Relaxed surfaces of SrCaYBiO6 (P21)

Miller indices refer to the conventional cell with roughly a = 5.8 Å, b = 6.0 Å, c = 8.3 Å, beta = 89.9°. A slab's termination, or an adsorbate's site, needn't be the most stable one. Unless it was free, the lattice is the bulk crystal's, which may come from another functional.

A (001) slab (4 Bi, 4 Ca, 24 O, 4 Sr and 4 Y atoms), relaxed in r2SCAN with the first 19 atoms held:
40
Lattice="5.7821 0 0 0 5.9677 0 0 0 30.5328" pbc="T T F"
Sr 1.372 0.285 11.915
Sr 4.44 3.269 11.914
O 3.812 5.771 12.002
O 5.461 1.727 13.559
O 0.28 4.803 13.61
Y 1.471 2.972 14.028
Bi 4.372 5.962 14.039
O 2.666 1.133 14.508
O 3.288 4.214 14.529
O 5.049 0.325 16.003
Ca 4.3 2.666 16.076
O 0.779 3.308 16.129
Ca 1.528 5.649 16.056
O 2.54 1.23 17.603
O 3.162 4.116 17.624
Bi 1.456 2.978 18.093
Y 4.357 5.956 18.104
O 5.548 1.819 18.522
O 0.367 4.711 18.573
O 4.993 0.37 7.759
O 0.868 3.318 7.809
Ca 4.543 2.526 8.02
Ca 1.233 5.599 8.01
O 2.491 1.173 9.284
O 3.249 4.015 9.338
Bi 1.483 2.959 9.761
Y 4.312 5.918 9.76
O 5.508 1.861 10.195
O 0.429 4.769 10.188
O 1.993 2.786 11.811
O 1.978 2.816 20.18
O 3.831 5.795 20.24
Sr 1.381 0.262 20.278
Sr 4.467 3.221 20.288
O 5.602 1.602 21.934
O 0.176 4.705 21.918
Bi 4.308 0 22.229
Y 1.566 3.02 22.331
O 2.708 1.182 22.618
O 3.293 4.249 22.669

A (100) slab (4 Bi, 4 Ca, 24 O, 4 Sr and 4 Y atoms), relaxed in r2SCAN:
40
Lattice="5.9677 0 0 0 8.3033 0 0 0 26.4417" pbc="T T F"
O 5.183 2.11 8.046
O 4.892 6.126 8.055
O 2.548 4.209 8.185
Ca 0.237 4.062 8.624
Sr 0.152 8.266 8.699
Y 3.268 2.172 8.827
Bi 3.096 6.076 8.963
O 2.787 8.207 8.951
O 1.185 5.983 9.829
O 1.283 2.572 10.184
O 4.118 2.551 10.78
O 3.895 5.788 10.818
O 5.701 0.091 11.107
Y 5.928 6.224 11.739
Sr 3.18 0.012 11.792
Bi 5.941 2.107 11.759
Ca 2.64 4.024 11.808
O 0.278 4.112 12.399
O 1.667 1.613 12.927
O 1.727 6.689 13.028
O 4.711 1.635 13.414
O 4.651 6.712 13.515
O 3.262 4.213 14.043
Sr 0.196 0.01 14.65
Ca 5.624 4.3 14.633
Y 2.944 2.1 14.703
Bi 2.957 6.217 14.683
O 2.717 8.233 15.335
O 0.911 2.536 15.624
O 1.134 5.773 15.662
O 4.266 5.753 16.258
O 4.169 2.341 16.613
O 5.771 0.117 17.49
Bi 0.112 2.249 17.479
Y 0.284 6.152 17.615
Sr 3.135 0.058 17.742
Ca 3.221 4.263 17.818
O 5.532 4.116 18.257
O 1.908 2.199 18.387
O 2.199 6.214 18.395

A (001) slab (4 Bi, 4 Ca, 24 O, 4 Sr and 4 Y atoms), relaxed in r2SCAN with the first 17 atoms held:
40
Lattice="5.7821 0 0 0 5.9677 0 0 0 30.4491" pbc="T T F"
Ca 4.3 2.666 11.949
Ca 1.528 5.649 11.929
O 0.779 3.308 12.002
O 2.54 1.23 13.476
O 3.162 4.116 13.498
Bi 1.456 2.978 13.966
Y 4.357 5.956 13.977
O 5.548 1.819 14.395
O 0.367 4.711 14.446
O 2.016 2.787 16.003
Sr 1.387 0.285 16.091
Sr 4.456 3.269 16.091
O 3.827 5.771 16.178
O 5.476 1.727 17.736
O 0.295 4.803 17.786
Y 1.486 2.972 18.205
Bi 4.387 5.962 18.215
O 1.991 2.715 7.76
Sr 1.564 0.353 7.937
Sr 4.268 3.27 7.924
O 3.923 5.727 7.866
O 5.444 1.752 9.417
O 0.377 4.869 9.508
Y 1.468 2.981 9.868
Bi 4.411 5.956 9.891
O 2.637 1.064 10.328
O 3.377 4.139 10.327
O 5.037 0.325 11.867
O 2.697 1.143 18.716
O 3.302 4.221 18.706
O 5.056 0.296 20.226
Ca 4.28 2.675 20.318
O 0.756 3.33 20.255
Ca 1.599 5.676 20.309
O 3.101 4.249 21.745
O 2.68 1.393 21.773
Bi 1.404 3.017 22.167
Y 4.503 5.942 22.29
O 5.539 1.897 22.612
O 0.505 4.79 22.703

A (110) slab (6 Bi, 6 Ca, 36 O, 6 Sr and 6 Y atoms), relaxed in r2SCAN with the first 20 atoms held:
60
Lattice="8.3033 0 0 0.0106 8.3094 0 0 0 26.7671" pbc="T T F"
Ca 4.155 1.014 11.939
Ca 4.18 5.085 11.853
O 5.726 3.25 12.043
O 1.666 6.57 12.037
O 2.632 3.271 12.206
O 6.628 6.559 12.157
Sr 0.013 0.477 12.252
Sr 0.019 4.755 12.379
O 5.703 0.603 13.741
O 0.105 2.521 13.668
O 2.609 0.765 13.767
O 4.237 6.197 13.924
Bi 2.143 2.771 14.201
Y 6.208 2.76 14.18
Y 2.138 6.923 14.189
Bi 6.203 6.903 14.178
O 8.241 7.427 14.444
O 1.717 4.78 14.608
O 6.68 4.9 14.601
O 4.109 3.002 14.915
O 1.493 2.72 7.913
O 5.697 7.331 7.92
O 6.511 2.521 7.993
O 2.68 7.478 8.049
Ca 4.352 0.757 8.052
Sr 8.217 4.512 8.089
Ca 4.185 5.682 8.073
Sr 0.072 0.796 8.21
O 0.14 6.715 9.356
O 5.72 4.877 9.58
O 2.666 5.05 9.681
O 4.207 2.147 9.829
Y 2.113 2.904 9.975
Bi 6.179 2.863 10.025
Bi 2.111 7.048 10.033
Y 6.312 7.017 10.009
O 8.204 3.445 10.297
O 1.616 0.744 10.38
O 6.711 0.856 10.392
O 4.128 7.325 10.647
Ca 4.188 0.845 16.041
O 6.6 2.201 16.245
O 1.698 2.269 16.222
Ca 4.154 4.987 16.155
O 5.748 7.255 16.246
O 2.664 7.317 16.307
Sr 0.024 4.586 16.47
Sr 0.006 0.465 16.589
O 5.932 4.649 17.789
O 2.356 4.808 17.791
O 4.22 2.257 18.003
O 0.093 6.59 17.957
Bi 6.235 2.612 18.211
Y 2.085 2.616 18.328
Bi 2.18 6.848 18.256
Y 6.116 6.848 18.37
O 8.218 3.072 18.549
O 1.72 0.494 18.633
O 6.576 0.64 18.653
O 4.057 6.847 19.013

A (010) slab (4 Bi, 4 Ca, 24 O, 4 Sr and 4 Y atoms), relaxed in r2SCAN with the first 16 atoms held:
40
Lattice="5.7821 0 0 -0.0152 8.3033 0 0 0 26.8384" pbc="T T F"
Ca 4.269 4.142 11.622
O 1.985 0.088 11.743
Bi 1.425 2.124 11.935
Y 1.44 6.189 11.928
Sr 4.425 0 12.225
O 0.748 4.089 12.265
O 3.132 2.593 13.073
O 3.258 5.688 13.171
O 0.336 1.645 13.668
O 0.249 6.608 13.759
Ca 1.498 4.162 14.606
O 3.782 8.216 14.727
Y 4.327 2.114 14.912
Bi 4.342 6.179 14.919
Sr 1.357 0 15.209
O 5.019 4.214 15.249
O 0.275 6.317 7.934
O 0.542 2.094 8.056
O 3.778 8.23 8.713
Ca 1.21 4.092 8.788
Y 4.439 2.043 8.934
Bi 4.383 6.269 9.035
Sr 1.363 0.045 9.078
O 4.712 4.213 9.235
O 2.536 5.857 9.903
O 2.532 2.669 10.236
O 5.449 1.733 10.817
O 5.351 6.576 10.795
O 2.398 2.499 15.956
O 2.544 5.751 15.964
O 5.468 6.693 16.618
O 5.512 1.723 16.843
Ca 4.358 4.231 17.726
Bi 1.53 2.188 17.782
O 1.738 0.074 17.901
Y 1.589 6.104 17.898
Sr 4.256 8.258 18.207
O 0.779 4.06 18.255
O 3.281 2.368 18.742
O 3.482 6.035 18.725

A (11-2) slab (8 Bi, 8 Ca, 48 O, 8 Sr and 8 Y atoms), relaxed in r2SCAN with the first 32 atoms held:
80
Lattice="8.3094 0 0 0.2518 11.7517 0 0 0 26.6626" pbc="T T F"
O 7.278 3.737 11.195
Ca 7.243 6.43 11.668
Ca 3.005 6.477 11.743
Y 1.121 3.697 11.832
Bi 5.274 3.713 11.833
O 7.425 10.142 11.846
O 3.413 8.847 11.923
Y 1.256 9.512 11.88
Bi 5.422 9.503 11.886
Sr 7.57 0.83 11.957
Sr 3.292 0.92 12.047
O 3.265 3.697 12.424
O 5.526 1.894 12.897
O 0.749 5.586 13.011
O 6.131 7.934 13.094
O 1.742 11.315 13.089
O 0.62 2.319 13.568
O 5.76 4.781 13.577
O 5.053 10.599 13.643
O 1.016 8.546 13.883
O 3.255 6.676 14.13
Ca 3.219 9.369 14.602
Ca 7.29 9.416 14.677
Bi 1.147 0.69 14.82
Y 5.29 0.699 14.814
O 3.149 1.328 14.78
Y 5.407 6.635 14.767
Bi 1.25 6.651 14.768
O 7.447 0.034 14.857
Sr 3.546 3.769 14.891
Sr 7.578 3.859 14.981
O 7.551 6.636 15.358
O 0.758 8.153 7.8
O 5.504 10.451 7.951
O 0.826 2.774 8.095
O 5.082 4.43 8.113
O 3.017 0.965 8.357
Ca 3.188 3.436 8.75
Y 5.098 0.522 8.902
Ca 7.061 3.567 8.871
Y 5.278 6.337 8.936
O 3.218 7.102 8.949
Sr 3.521 9.536 8.914
Bi 1.053 0.959 8.97
Bi 1.158 6.643 9.026
Sr 7.496 9.639 8.952
O 7.514 5.88 9.109
O 7.279 0.829 9.214
O 1.424 10.75 9.732
O 1.871 4.954 10.046
O 4.778 2.484 10.191
O 5.79 8.299 10.169
O 4.815 11.116 10.673
O 1.373 1.768 10.8
O 0.868 7.616 10.815
O 5.041 5.61 10.971
O 1.507 4.821 15.789
O 5.086 8.59 15.808
O 5.712 2.539 15.909
O 2.178 10.863 15.956
O 0.785 1.916 16.489
O 1.722 7.791 16.5
O 4.859 5.283 16.656
O 5.333 11.489 16.988
O 7.532 9.634 17.192
Ca 2.891 0.712 17.581
Ca 7.382 0.676 17.62
O 7.397 4.313 17.577
Bi 5.46 9.505 17.61
O 3.383 3.024 17.726
Bi 5.452 3.517 17.685
Y 1.413 9.801 17.676
Y 1.302 3.886 17.784
Sr 7.807 6.73 17.838
Sr 3.446 6.852 18.044
O 3.506 9.512 18.271
O 1.225 11.685 18.513
O 1.516 5.697 18.735
O 5.771 7.821 18.677
O 6.051 2.069 18.898

A (001) slab (8 Bi, 8 Ca, 48 O, 8 Sr and 8 Y atoms), relaxed in r2SCAN:
80
Lattice="5.9677 0 0 0 11.5642 0 0 0 32.1816" pbc="T T F"
O 5.75 7.713 7.832
O 2.674 9.575 7.753
Sr 0.329 10.04 7.858
Sr 3.288 7.371 7.954
O 1.551 0.435 9.138
O 4.718 5.479 9.485
O 1.849 6.136 9.484
O 4.88 11.313 9.459
Y 2.942 10.288 9.741
Bi 0.001 7.123 9.795
Y 2.952 4.331 10.017
Bi 0.009 1.365 10.108
O 4.215 8.361 10.27
O 1.141 8.902 10.298
O 4.334 2.556 10.546
O 1.23 3.012 10.556
O 0.298 6.545 11.82
Ca 2.656 7.379 11.766
Ca 5.599 9.9 11.828
O 0.392 0.599 11.952
Ca 5.653 4.283 11.955
O 3.265 5.013 12.017
O 3.314 10.838 11.97
Ca 2.681 1.519 12.107
O 4.139 8.437 13.405
O 1.24 9.024 13.435
O 1.239 3.223 13.513
O 4.139 2.652 13.553
Y 5.958 7.217 13.935
Bi 2.98 10.124 13.923
Y 5.954 1.406 14.03
Bi 2.965 4.343 14.005
O 1.842 0.262 14.399
O 4.7 5.431 14.425
O 1.768 5.984 14.446
O 4.68 11.229 14.489
O 2.784 3.771 16.039
O 2.788 9.54 15.962
Sr 3.272 1.336 16.117
Sr 0.268 4.397 16.09
Sr 3.251 7.107 16.091
O 5.768 7.732 16.143
Sr 0.288 10.167 16.065
O 5.771 1.964 16.22
O 1.696 0.274 17.692
O 4.752 5.519 17.736
O 1.716 6.072 17.757
O 4.826 11.241 17.783
Y 2.974 4.286 18.247
Bi 5.949 7.16 18.176
Y 2.971 10.097 18.152
Bi 5.964 1.379 18.259
O 1.155 8.851 18.628
O 4.224 2.479 18.746
O 4.223 8.28 18.668
O 1.155 3.066 18.776
Ca 5.664 9.985 20.074
O 0.33 0.665 20.212
O 0.281 6.491 20.165
Ca 2.669 7.221 20.226
O 3.376 10.905 20.229
Ca 2.616 1.603 20.354
Ca 5.64 4.124 20.415
O 3.282 4.958 20.362
O 4.214 8.491 21.625
O 1.351 8.947 21.635
O 4.125 2.601 21.884
O 1.232 3.143 21.911
Bi 2.992 10.139 22.073
Y 5.936 7.172 22.164
Y 5.925 1.215 22.44
Bi 2.985 4.38 22.387
O 1.897 0.19 22.723
O 4.832 5.367 22.697
O 1.735 6.024 22.697
O 4.535 11.068 23.043
Sr 0.305 4.133 24.227
Sr 3.313 1.463 24.324
O 2.766 3.79 24.35
O 5.658 1.929 24.429
